Relaxed structures from a DFT study of an O vacancy near the interface of HfO2/SiO2 on Si(001)

They can include metastable forms and reference structures, such as a clean host or a free molecule. Learned potentials proposed many of the starting structures, and made any amorphous part.

A reaction's end (H5Hf33O129Si122, charge +1), relaxed in r2SCAN:
289
Lattice="10.8885 0 0 0 10.8885 0 1.0762 -0.3654 37.9438" pbc="T T T"
O 2.854 2.731 0.107
O 8.319 8.111 0.166
Si 4.035 3.854 0.275
Si 9.461 9.268 0.257
Si 1.594 1.735 0.404
Si 2.003 7.049 0.373
Si 4.101 9.385 0.402
Si 7.202 6.973 0.486
Si 7.512 1.8 0.561
Si 9.182 3.58 0.591
Si 0.242 8.149 1.536
Si 2.827 0.052 1.599
Si 5.674 2.781 1.642
Si 8.484 0.021 1.705
Si 3.031 5.463 1.71
Si 5.633 8.197 1.729
Si 0.104 2.768 1.839
Si 8.31 5.387 1.785
Si 4.27 1.379 2.965
Si 9.784 6.796 2.99
Si 1.53 9.535 2.99
Si 7.033 9.574 3.037
Si 6.927 4.106 3.147
Si 1.561 4.16 3.061
Si 4.345 6.806 3.118
Si 9.786 1.298 3.182
Si 5.629 0.03 4.375
Si 2.928 2.741 4.367
Si 8.35 2.709 4.43
Si 0.215 5.493 4.433
Si 2.913 8.192 4.377
Si 8.403 8.169 4.361
Si 5.647 5.47 4.525
Si 0.257 10.841 4.485
Si 1.606 1.376 5.782
Si 6.981 1.367 5.774
Si 4.251 4.085 5.794
Si 9.733 4.095 5.768
Si 1.569 6.85 5.776
Si 7.058 6.84 5.798
Si 4.285 9.546 5.757
Si 9.734 9.502 5.788
Si 8.361 0.001 7.108
Si 0.213 2.732 7.127
Si 5.636 2.734 7.132
Si 2.91 5.476 7.129
Si 5.661 8.194 7.132
Si 2.951 0.022 7.155
Si 8.393 5.454 7.158
Si 0.205 8.164 7.158
Si 4.313 1.384 8.521
Si 9.716 1.365 8.473
Si 1.562 4.12 8.488
Si 6.998 4.087 8.494
Si 4.293 6.814 8.489
Si 9.743 6.813 8.534
Si 1.569 9.534 8.497
Si 7.026 9.552 8.501
Si 11.056 -0.015 9.83
Si 8.346 2.711 9.85
Si 2.953 2.788 9.836
Si 5.692 0.03 9.867
Si 11.098 5.448 9.882
Si 5.647 5.451 9.86
Si 2.949 8.185 9.856
Si 8.367 8.184 9.877
Si 1.559 1.386 11.079
Si 9.684 4.088 11.193
Si 1.582 6.826 11.22
Si 6.988 6.823 11.222
Si 4.35 9.544 11.199
Si 7.026 1.363 11.288
Si 4.315 4.11 11.273
Si 9.705 9.544 11.271
Si 2.964 0.092 12.411
Si 11.056 2.662 12.44
Si 2.962 5.519 12.607
Si 8.342 5.469 12.571
Si 5.678 8.19 12.632
Si 11.109 8.181 12.584
Si 8.329 -0.031 12.704
Si 5.675 2.732 12.658
Si 1.525 4.048 13.719
Si 1.665 9.613 13.76
Si 4.279 1.319 13.942
Si 9.781 1.333 13.944
Si 9.732 6.819 13.938
Si 7.016 4.128 14.022
Si 4.25 6.927 14.048
Si 6.998 9.488 14.162
Si 2.618 2.522 15.072
Si 10.937 5.191 15.085
Si 0.556 0.192 15.179
Si 8.727 2.988 15.197
Si 3.279 8.779 15.232
Si 5.851 5.77 15.297
Si 5.093 10.407 15.252
Si 8.233 7.846 15.461
O 1.567 1.397 15.635
O 9.844 4.097 15.709
O 7.052 6.766 15.79
H 0.834 5.816 16.174
O 3.039 3.346 16.417
O 8.162 2.234 16.54
O 11.198 10.259 16.589
H 5.365 -0.052 16.655
O 5.101 5.386 16.7
O 2.494 8.66 16.709
O 8.91 8.096 16.956
Si 1.284 9.366 17.546
Si 7.866 2.747 18.037
Si 2.591 3.388 17.963
O 6.497 3.607 17.986
O 10.029 5.918 18.032
O 1.074 3.988 18.137
Si 5.294 4.677 18.119
Si 9.787 7.514 18.192
O 11.224 8.252 18.247
O 2.688 1.902 18.576
O 9.241 3.469 18.564
O 3.823 4.215 18.652
Si 10.51 4.508 18.683
O 1.954 10.259 18.728
O 7.452 1.516 18.979
O 5.869 5.657 19.289
Si 2.071 0.771 19.526
O 8.999 7.76 19.632
O 0.576 1.309 19.911
O 6.67 10.089 19.998
Si 7.535 0.566 20.259
O 10.711 4.77 20.273
O 9.13 0.281 20.466
Si 6.329 5.225 20.773
O 2.934 0.607 20.887
O 7.775 4.523 20.99
Si 10.398 1.056 21.065
Si 9.191 7.997 21.219
Hf 5.982 8.812 21.3
O 5.263 4.175 21.433
O 6.373 6.667 21.524
O 10.347 8.959 21.626
O 7.075 1.231 21.655
O 3.212 5.765 21.685
Hf 9.573 4.45 21.775
O 10.04 2.447 21.922
O 4.13 8.239 21.86
O 9.31 6.571 22.071
O 7.845 8.569 22.055
O 2.823 3.169 22.219
Si 3.877 4.385 22.2
O 1.521 7.681 22.201
O 11.043 0.3 22.35
Si 3.002 7.204 22.38
O 5.385 10.283 22.582
Hf 3.156 1.018 22.793
H 11.293 4.779 23.099
Hf 0.675 9.246 23.15
Hf 7.577 6.69 23.338
O 2.581 9.954 23.299
Hf 6.585 0.851 23.534
O 4.908 1.958 23.592
O 1.6 1.794 23.764
O 6.531 5.036 23.837
O 3.875 4.618 23.854
O 8.944 4.829 23.893
Hf 10.441 1.548 23.969
O 8.417 1.983 24.008
O 3.361 7.235 24.05
O 5.884 7.635 24.049
Hf 4.44 9.208 24.14
Hf 1.916 3.785 24.215
O 11.427 7.841 24.69
O 10.628 10.606 24.736
Hf 10.392 6.038 24.788
O 8.722 7.438 24.82
O 6.228 10.156 24.902
Hf 7.519 3.6 25.022
Hf 5.06 5.931 25.001
O 3.728 0.333 25.065
O 11.016 3.149 25.221
O 1.401 5.502 25.303
O 6.598 1.682 25.549
Hf 4.577 2.182 25.734
O 2.742 3.028 25.883
O 5.601 4.012 25.917
Hf 2.162 7.335 25.994
O 3.716 8.774 26.044
O 6.693 6.281 26.343
O 3.739 6.01 26.487
O 8.608 9.773 26.537
O 9.817 5.981 26.625
Hf 6.819 -0.249 26.773
O 1.465 0.793 26.829
Hf 8.283 7.604 26.832
Hf 10.525 10.436 26.794
O 8.012 3.77 26.901
O 1.281 9.132 26.867
Hf 3.017 10.474 26.921
O 9.933 1.481 27.003
Hf 0.929 2.719 27.179
O 4.712 0.873 27.349
O 6.509 8.807 27.564
Hf 6.514 4.913 27.904
O 1.931 6.896 28.038
O 9.964 7.935 28.037
O 7.278 1.137 28.19
O 10.394 3.918 28.205
O 2.251 3.784 28.297
Hf 8.879 2.493 28.39
O 4.914 3.658 28.438
Hf 3.376 5.474 28.49
O 8.026 6.18 28.55
Hf 9.958 5.85 28.798
O 5.219 6.385 28.838
O 2.77 9.724 28.872
O 10.619 10.341 28.863
Hf 0.833 8.514 28.98
Hf 5.605 1.878 29.219
O 0.923 1.872 29.321
O 7.313 3.479 29.4
Hf 5.758 8.328 29.404
O 5.417 10.489 29.657
O 3.727 1.511 29.877
O 11.094 6.931 30.11
Hf 2.353 2.974 30.201
O 9.289 1.89 30.271
O 2.89 5.108 30.362
O 7.374 8.194 30.369
Hf 3.612 10.371 30.53
Hf 10.903 0.49 30.592
O 9.545 4.685 30.729
O 4.399 8.477 30.886
O 0.905 9.365 30.879
O 5.851 2.509 31.23
Hf 7.931 3.252 31.413
O 1.939 0.866 31.586
O 1.049 3.686 31.646
Si 7.712 8.395 31.941
Si 10.578 4.51 31.958
O 3.503 3.384 32.052
O 7.062 4.933 32.064
O 9.176 7.83 32.182
Hf 11.169 7.874 32.16
O 9.878 0.096 32.267
O 2.397 7.215 32.253
O 7.468 9.945 32.302
Si 4.828 2.599 32.508
Hf 2.52 5.189 32.47
O 7.801 1.698 32.608
O 11.24 5.818 32.619
O 3.191 9.839 32.684
O 4.252 1.108 32.845
O 6.497 7.589 32.755
Si 8.405 0.242 32.922
O 4.715 5.947 32.935
Si 2.734 0.479 32.986
O 9.738 3.6 33.044
Hf 4.05 7.957 32.977
Si 6.367 5.936 33.094
O 5.436 3.311 33.837
O 11.18 8.732 33.93
O 1.909 0.783 34.299
O 2.433 5.202 34.418
O 8.255 0.067 34.539
O 7.175 5.829 34.501
Si 9.967 3.441 34.72
O 3.4 7.616 34.813
O 11.495 2.886 35.039
O 8.766 2.513 35.227
O 9.241 7.47 35.221
O 3.475 2.538 35.296
O 9.627 4.919 35.259
Si 1.943 1.961 35.434
Si 5.103 2.795 35.374
Si 2.424 6.452 35.45
Si 10.735 8.144 35.366
O 6.185 1.562 35.503
Si 8.473 6.062 35.472
Si 7.799 1.241 35.557
O 11.803 6.978 35.705
O 5.433 3.806 36.605
O 10.799 9.226 36.598
O 1.853 1.273 36.893
O 2.849 5.888 36.907
O 7.856 5.992 36.967
O 8.153 0.788 37.051
H 5.824 9.589 37.131
H 10.732 3.63 37.197
O 4.095 7.883 37.862

A reaction's end (H5Hf33O129Si122, charge +1), relaxed in r2SCAN:
289
Lattice="10.8885 0 0 0 10.8885 0 1.0762 -0.3654 37.9438" pbc="T T T"
O 2.857 2.729 0.105
O 8.322 8.107 0.171
Si 4.033 3.857 0.278
Si 9.459 9.269 0.267
Si 1.593 1.738 0.403
Si 2.003 7.049 0.375
Si 4.102 9.384 0.406
Si 7.202 6.972 0.491
Si 7.51 1.801 0.559
Si 9.181 3.579 0.592
Si 0.242 8.148 1.541
Si 2.825 0.051 1.599
Si 5.673 2.78 1.643
Si 8.479 0.02 1.708
Si 3.028 5.461 1.714
Si 5.633 8.195 1.734
Si 0.103 2.766 1.841
Si 8.31 5.384 1.788
Si 4.271 1.375 2.966
Si 9.785 6.791 2.993
Si 1.533 9.531 2.992
Si 7.033 9.57 3.042
Si 1.562 4.155 3.065
Si 4.346 6.801 3.121
Si 9.787 1.294 3.183
Si 6.929 4.1 3.151
Si 5.629 0.024 4.378
Si 2.93 2.734 4.371
Si 8.352 2.703 4.434
Si 0.216 5.486 4.437
Si 2.915 8.186 4.38
Si 8.405 8.163 4.365
Si 5.648 5.463 4.528
Si 0.258 10.835 4.487
Si 1.609 1.367 5.785
Si 6.984 1.358 5.778
Si 4.254 4.076 5.798
Si 9.736 4.086 5.772
Si 1.572 6.841 5.779
Si 7.06 6.831 5.802
Si 4.287 9.537 5.761
Si 9.738 9.494 5.792
Si 8.364 -0.009 7.112
Si 0.217 2.722 7.131
Si 5.64 2.724 7.136
Si 2.914 5.466 7.133
Si 5.664 8.185 7.137
Si 2.953 0.011 7.158
Si 8.395 5.444 7.162
Si 0.209 8.154 7.161
Si 4.319 1.371 8.523
Si 9.72 1.353 8.478
Si 1.566 4.108 8.492
Si 7.003 4.075 8.499
Si 4.298 6.801 8.495
Si 9.748 6.8 8.537
Si 1.574 9.521 8.501
Si 7.032 9.538 8.505
Si 11.059 -0.03 9.834
Si 2.96 2.775 9.838
Si 5.698 0.016 9.87
Si 8.35 2.699 9.856
Si 5.653 5.437 9.867
Si 11.102 5.435 9.886
Si 2.954 8.171 9.861
Si 8.372 8.168 9.882
Si 1.568 1.371 11.077
Si 9.688 4.075 11.201
Si 1.588 6.81 11.224
Si 6.997 6.804 11.232
Si 4.36 9.527 11.203
Si 7.031 1.347 11.294
Si 4.323 4.092 11.278
Si 9.71 9.526 11.275
Si 2.973 0.077 12.408
Si 11.065 2.646 12.438
Si 8.348 5.449 12.59
Si 2.968 5.499 12.609
Si 5.689 8.172 12.638
Si 11.113 8.162 12.589
Si 8.333 -0.051 12.708
Si 5.683 2.715 12.669
Si 1.532 4.027 13.721
Si 1.677 9.595 13.753
Si 4.284 1.298 13.946
Si 9.795 1.312 13.936
Si 7.025 4.101 14.045
Si 9.742 6.803 13.954
Si 4.261 6.901 14.047
Si 7.008 9.47 14.173
Si 2.624 2.501 15.076
Si 10.948 5.168 15.092
Si 0.567 0.17 15.172
Si 8.748 2.954 15.208
Si 3.284 8.748 15.222
Si 5.857 5.751 15.312
Si 5.094 10.382 15.256
Si 8.243 7.829 15.481
O 1.573 1.375 15.643
O 9.858 4.07 15.716
O 7.061 6.749 15.791
H 0.852 5.788 16.18
O 3.053 3.333 16.414
O 8.218 2.173 16.552
O 11.197 10.22 16.571
H 5.362 -0.075 16.66
O 5.11 5.393 16.724
O 2.484 8.605 16.688
O 8.904 8.067 16.988
Si 1.283 9.324 17.526
O 6.503 3.554 17.906
Si 7.878 2.711 18.032
Si 2.608 3.37 17.962
O 10.043 5.885 18.027
O 1.085 3.957 18.135
Si 5.325 4.639 18.119
Si 9.794 7.476 18.212
O 11.226 8.226 18.252
O 2.703 1.878 18.562
O 9.236 3.452 18.582
O 3.848 4.188 18.655
Si 10.52 4.478 18.687
O 1.975 10.227 18.686
O 7.429 1.51 19.002
O 5.961 5.569 19.296
Si 2.081 0.733 19.487
O 9.028 7.688 19.67
O 0.588 1.256 19.885
O 6.654 10.047 19.98
Si 7.545 0.508 20.24
O 10.747 4.751 20.269
O 9.141 0.199 20.377
O 2.953 0.551 20.842
Si 6.365 5.198 20.811
Si 10.38 0.997 21.01
O 7.811 4.593 21.189
Si 9.221 7.959 21.253
Hf 5.985 8.804 21.321
O 5.269 4.147 21.426
O 6.321 6.668 21.523
O 10.362 8.95 21.626
O 7.129 1.132 21.669
O 3.224 5.756 21.654
O 9.974 2.385 21.835
Hf 9.724 4.412 21.84
O 4.115 8.243 21.79
O 7.852 8.523 22.055
O 2.846 3.121 22.151
Si 3.876 4.368 22.172
O 9.386 6.571 22.163
O 1.514 7.664 22.205
O 11.004 0.277 22.326
Si 3.008 7.208 22.326
O 5.321 10.306 22.591
Hf 3.221 0.958 22.728
Hf 0.686 9.259 23.148
Hf 7.553 6.607 23.299
O 2.603 9.932 23.291
Hf 6.587 0.841 23.545
O 4.916 1.96 23.572
O 1.623 1.689 23.693
O 3.808 4.596 23.829
O 6.434 5.002 23.828
Hf 10.414 1.557 23.915
O 8.403 2 24.008
O 8.838 4.861 23.955
O 3.345 7.22 24.02
O 5.857 7.621 24.031
Hf 1.853 3.644 24.05
Hf 4.446 9.207 24.164
H 2.032 6.002 24.346
Hf 10.351 6.092 24.662
O 11.458 7.888 24.711
O 10.628 10.631 24.735
O 8.686 7.438 24.795
O 6.236 10.144 24.896
Hf 7.484 3.613 25.015
Hf 5.014 5.928 24.991
O 3.745 0.317 25.081
O 1.522 5.574 25.072
O 11.047 3.066 25.236
O 6.573 1.68 25.547
Hf 4.528 2.217 25.694
O 2.698 3.032 25.865
O 5.562 4.023 25.95
Hf 2.143 7.45 26.102
O 3.697 8.793 26.073
O 6.672 6.297 26.317
O 3.692 6.062 26.495
O 8.591 9.811 26.511
O 9.996 5.975 26.557
Hf 6.814 -0.207 26.772
O 1.462 0.793 26.845
Hf 8.268 7.638 26.795
Hf 10.505 10.456 26.792
O 7.999 3.791 26.892
O 1.285 9.178 26.912
O 9.923 1.481 27.036
Hf 3.033 10.532 26.953
Hf 0.938 2.718 27.165
O 4.681 0.954 27.357
O 6.519 8.828 27.549
Hf 6.516 4.944 27.891
O 9.966 7.975 27.969
O 1.884 6.903 28.064
O 7.263 1.173 28.189
O 10.399 3.928 28.194
O 2.245 3.81 28.295
Hf 8.878 2.529 28.392
O 4.896 3.735 28.483
Hf 3.393 5.479 28.502
O 8.07 6.201 28.47
Hf 10.002 5.878 28.727
O 5.23 6.427 28.826
O 2.762 9.744 28.897
O 10.591 10.36 28.877
Hf 11.693 8.563 29.007
Hf 5.596 1.931 29.212
O 0.924 1.885 29.329
O 7.303 3.514 29.394
Hf 5.763 8.362 29.4
O 5.414 10.512 29.627
O 3.727 1.539 29.883
O 11.044 6.979 30.102
Hf 2.343 2.996 30.199
O 9.278 1.914 30.271
O 2.87 5.146 30.362
O 7.377 8.195 30.367
Hf 3.625 10.4 30.54
Hf 10.89 0.519 30.602
O 9.543 4.699 30.711
O 4.414 8.508 30.892
O 0.88 9.395 30.9
O 5.846 2.539 31.226
Hf 7.927 3.283 31.41
O 1.934 0.888 31.589
O 1.045 3.705 31.647
Si 10.569 4.531 31.944
Si 7.701 8.418 31.941
O 3.501 3.416 32.044
O 7.057 4.963 32.063
O 9.162 7.86 32.204
Hf 11.151 7.896 32.172
O 9.866 0.128 32.276
O 2.389 7.241 32.252
O 7.455 9.974 32.278
Si 4.823 2.627 32.505
Hf 2.51 5.213 32.47
O 7.788 1.727 32.605
O 11.232 5.839 32.606
O 3.191 9.863 32.685
O 4.246 1.135 32.837
O 6.487 7.616 32.761
Si 8.386 0.269 32.916
O 4.708 5.97 32.935
Si 2.729 0.502 32.986
O 9.73 3.622 33.035
Hf 4.042 7.978 32.981
Si 6.36 5.961 33.096
O 5.427 3.334 33.838
O 11.175 8.749 33.942
O 1.906 0.799 34.301
O 2.422 5.222 34.417
O 8.228 0.079 34.53
O 7.167 5.851 34.503
Si 9.96 3.455 34.712
O 3.392 7.633 34.816
O 11.489 2.902 35.034
O 8.763 2.522 35.218
O 9.236 7.483 35.229
O 3.467 2.559 35.295
O 9.619 4.931 35.254
Si 1.936 1.978 35.435
Si 5.095 2.814 35.374
Si 10.729 8.157 35.376
O 6.176 1.582 35.503
Si 8.467 6.075 35.474
Si 2.418 6.467 35.454
Si 7.789 1.256 35.554
O 11.797 6.991 35.713
O 5.426 3.82 36.609
O 10.794 9.236 36.609
O 1.848 1.288 36.892
O 2.846 5.894 36.906
O 8.15 0.799 37.045
O 7.853 5.997 36.969
H 5.827 9.587 37.135
H 10.73 3.629 37.198
O 4.098 7.88 37.866

A reaction's end (H5Hf33O129Si122, charge +1), relaxed in HSE06:
289
Lattice="10.8885 0 0 0 10.8885 0 1.0762 -0.3654 37.9438" pbc="T T T"
O 2.856 2.717 0.137
O 8.321 8.105 0.199
Si 4.032 3.841 0.293
Si 9.462 9.259 0.276
Si 1.597 1.723 0.423
Si 2.004 7.05 0.385
Si 4.1 9.384 0.426
Si 7.202 6.97 0.505
Si 7.508 1.794 0.586
Si 9.173 3.569 0.622
Si 2.825 0.047 1.622
Si 0.242 8.142 1.552
Si 8.481 0.011 1.719
Si 5.669 2.774 1.663
Si 3.027 5.455 1.718
Si 5.631 8.191 1.745
Si 8.305 5.382 1.804
Si 0.103 2.757 1.853
Si 4.267 1.373 2.982
Si 9.783 6.79 3.001
Si 1.527 9.528 3.003
Si 7.031 9.567 3.049
Si 1.559 4.154 3.069
Si 4.342 6.797 3.127
Si 9.783 1.288 3.192
Si 6.923 4.101 3.161
Si 5.627 0.023 4.383
Si 2.925 2.737 4.375
Si 8.348 2.702 4.433
Si 0.213 5.485 4.438
Si 2.912 8.185 4.382
Si 8.402 8.162 4.368
Si 5.642 5.464 4.535
Si 0.254 10.833 4.494
Si 1.603 1.371 5.785
Si 6.979 1.361 5.776
Si 4.247 4.079 5.799
Si 9.73 4.088 5.769
Si 1.566 6.843 5.777
Si 7.056 6.834 5.801
Si 4.282 9.539 5.759
Si 9.731 9.495 5.792
Si 8.359 -0.004 7.106
Si 0.21 2.727 7.125
Si 5.634 2.728 7.131
Si 2.907 5.471 7.128
Si 5.659 8.19 7.131
Si 2.949 0.016 7.152
Si 8.391 5.447 7.156
Si 0.203 8.158 7.156
Si 4.311 1.379 8.516
Si 9.713 1.36 8.467
Si 1.558 4.115 8.482
Si 6.996 4.081 8.488
Si 4.29 6.81 8.483
Si 9.742 6.807 8.528
Si 1.567 9.529 8.49
Si 7.024 9.547 8.494
Si 11.053 -0.02 9.818
Si 8.343 2.706 9.84
Si 2.95 2.785 9.826
Si 5.644 5.446 9.848
Si 2.948 8.182 9.847
Si 5.691 0.025 9.858
Si 11.097 5.443 9.873
Si 8.365 8.18 9.865
Si 1.556 1.381 11.063
Si 9.682 4.084 11.179
Si 1.581 6.823 11.206
Si 6.983 6.819 11.204
Si 4.349 9.539 11.187
Si 7.023 1.358 11.276
Si 4.312 4.107 11.258
Si 9.703 9.54 11.255
Si 2.963 0.09 12.391
Si 11.053 2.656 12.421
Si 8.339 5.467 12.549
Si 5.671 2.73 12.639
Si 2.962 5.519 12.59
Si 5.677 8.184 12.615
Si 11.106 8.177 12.564
Si 8.327 -0.037 12.685
Si 1.524 4.045 13.692
Si 1.665 9.61 13.735
Si 4.275 1.317 13.919
Si 9.777 1.329 13.922
Si 9.726 6.818 13.913
Si 7.013 4.128 13.995
Si 4.251 6.925 14.031
Si 6.999 9.48 14.138
Si 2.614 2.522 15.047
Si 10.928 5.184 15.05
Si 0.557 0.191 15.149
Si 8.719 2.985 15.169
Si 3.281 8.78 15.203
Si 5.093 10.402 15.218
Si 5.856 5.769 15.277
Si 8.233 7.844 15.443
O 1.562 1.397 15.594
O 9.834 4.094 15.665
O 7.054 6.766 15.763
H 0.818 5.804 16.147
O 3.022 3.34 16.397
O 8.153 2.241 16.515
H 5.369 -0.063 16.622
O 11.208 10.264 16.561
O 5.119 5.376 16.682
O 2.503 8.671 16.683
O 8.912 8.092 16.937
Si 1.294 9.376 17.518
Si 2.581 3.394 17.942
Si 7.866 2.748 18.014
O 6.486 3.588 17.978
O 10.043 5.934 18.024
O 1.071 4.002 18.122
Si 5.295 4.668 18.101
Si 9.797 7.527 18.174
O 11.231 8.266 18.216
O 9.232 3.49 18.526
O 2.668 1.915 18.566
O 3.819 4.217 18.621
Si 10.506 4.517 18.666
O 1.962 10.269 18.7
O 7.478 1.516 18.965
O 5.868 5.641 19.277
Si 2.062 0.774 19.508
O 9.022 7.778 19.619
O 0.564 1.288 19.9
O 6.663 10.099 19.984
Si 7.531 0.57 20.248
O 10.692 4.756 20.257
O 9.121 0.279 20.477
Si 6.317 5.224 20.766
O 2.925 0.62 20.868
O 7.758 4.524 20.999
Si 10.394 1.052 21.061
Si 9.19 7.995 21.209
Hf 5.975 8.812 21.277
O 5.246 4.187 21.431
O 6.358 6.667 21.511
O 7.061 1.234 21.64
O 3.2 5.777 21.696
O 10.331 8.951 21.658
Hf 9.562 4.45 21.766
O 10.041 2.444 21.915
O 4.132 8.244 21.859
O 7.833 8.555 22.03
O 9.297 6.565 22.051
O 2.818 3.186 22.227
Si 3.867 4.4 22.205
O 1.526 7.702 22.202
O 11.041 0.302 22.347
Si 3.002 7.219 22.384
O 5.407 10.267 22.581
Hf 3.138 1.029 22.774
H 11.28 4.782 23.097
Hf 0.678 9.255 23.157
Hf 7.568 6.694 23.325
O 2.59 9.968 23.291
Hf 6.583 0.854 23.52
O 4.891 1.939 23.581
O 1.593 1.809 23.751
O 6.532 5.043 23.848
O 3.874 4.627 23.856
O 8.942 4.833 23.886
Hf 10.441 1.56 23.959
O 8.412 1.991 24.003
O 3.36 7.249 24.051
O 5.881 7.631 24.054
Hf 4.443 9.217 24.143
Hf 1.913 3.794 24.223
O 11.424 7.848 24.693
O 10.633 10.627 24.738
Hf 10.382 6.048 24.787
O 8.713 7.428 24.814
O 6.227 10.17 24.904
Hf 7.513 3.606 25.028
Hf 5.061 5.931 25.011
O 3.722 0.331 25.079
O 11.02 3.145 25.223
O 1.392 5.511 25.296
O 6.591 1.693 25.528
Hf 4.571 2.174 25.72
O 2.739 3.028 25.881
O 5.597 4.012 25.92
Hf 2.16 7.339 25.997
O 3.707 8.781 26.043
O 6.689 6.284 26.355
O 3.731 6.017 26.49
O 8.616 9.775 26.537
O 9.811 5.991 26.625
Hf 6.828 -0.242 26.772
O 1.468 0.797 26.844
Hf 8.286 7.602 26.834
Hf 10.532 10.451 26.797
O 8 3.772 26.91
O 1.281 9.139 26.875
Hf 3.017 10.476 26.933
O 9.94 1.49 27.02
Hf 0.927 2.721 27.189
O 4.714 0.887 27.347
O 6.521 8.822 27.574
Hf 6.515 4.922 27.917
O 1.931 6.901 28.039
O 9.966 7.928 28.044
O 7.272 1.15 28.183
O 10.39 3.925 28.209
O 2.251 3.786 28.303
Hf 8.875 2.502 28.398
O 4.919 3.678 28.461
Hf 3.376 5.478 28.495
O 8.027 6.187 28.553
Hf 9.959 5.859 28.802
O 5.213 6.402 28.842
O 2.773 9.725 28.885
O 10.623 10.34 28.863
Hf 0.832 8.518 28.984
Hf 5.604 1.885 29.223
O 0.922 1.879 29.337
O 7.313 3.481 29.413
Hf 5.764 8.342 29.412
O 5.413 10.496 29.652
O 3.73 1.518 29.885
O 11.093 6.935 30.114
Hf 2.355 2.981 30.209
O 9.28 1.884 30.271
O 2.884 5.106 30.364
O 7.375 8.212 30.384
Hf 3.616 10.381 30.54
Hf 10.898 0.49 30.595
O 9.556 4.671 30.753
O 4.415 8.498 30.902
O 0.891 9.366 30.882
O 5.859 2.502 31.243
Hf 7.935 3.252 31.425
O 1.941 0.86 31.593
O 1.064 3.689 31.664
O 3.518 3.396 32.049
Si 10.591 4.506 31.978
Si 7.723 8.404 31.952
O 7.071 4.929 32.091
O 9.184 7.838 32.182
Hf 11.173 7.874 32.169
O 9.884 0.104 32.274
O 2.411 7.22 32.261
O 7.481 9.949 32.324
Si 4.83 2.6 32.515
Hf 2.531 5.196 32.476
O 7.818 1.702 32.621
O 11.256 5.819 32.618
O 3.196 9.846 32.691
O 4.244 1.114 32.844
O 6.515 7.591 32.766
Si 8.417 0.248 32.937
O 4.733 5.962 32.949
Si 2.732 0.481 32.993
Hf 4.06 7.963 32.988
O 9.766 3.602 33.074
Si 6.383 5.943 33.111
O 5.427 3.3 33.852
O 11.175 8.724 33.943
O 1.911 0.788 34.305
O 2.448 5.219 34.423
O 7.186 5.839 34.518
O 8.267 0.071 34.553
Si 9.984 3.438 34.748
O 3.415 7.627 34.822
O 11.509 2.883 35.076
O 8.787 2.504 35.245
O 9.256 7.459 35.244
O 3.483 2.52 35.318
O 9.627 4.91 35.287
Si 5.108 2.781 35.388
Si 10.744 8.14 35.381
O 6.2 1.561 35.509
Si 1.951 1.949 35.455
Si 8.481 6.059 35.493
Si 2.442 6.464 35.456
Si 7.812 1.242 35.572
O 11.822 6.985 35.714
O 5.432 3.783 36.626
O 10.802 9.213 36.619
O 1.866 1.254 36.908
O 2.861 5.901 36.914
O 7.859 5.995 36.984
O 8.153 0.799 37.07
H 10.712 3.612 37.224
H 5.82 9.59 37.156
O 4.091 7.888 37.892
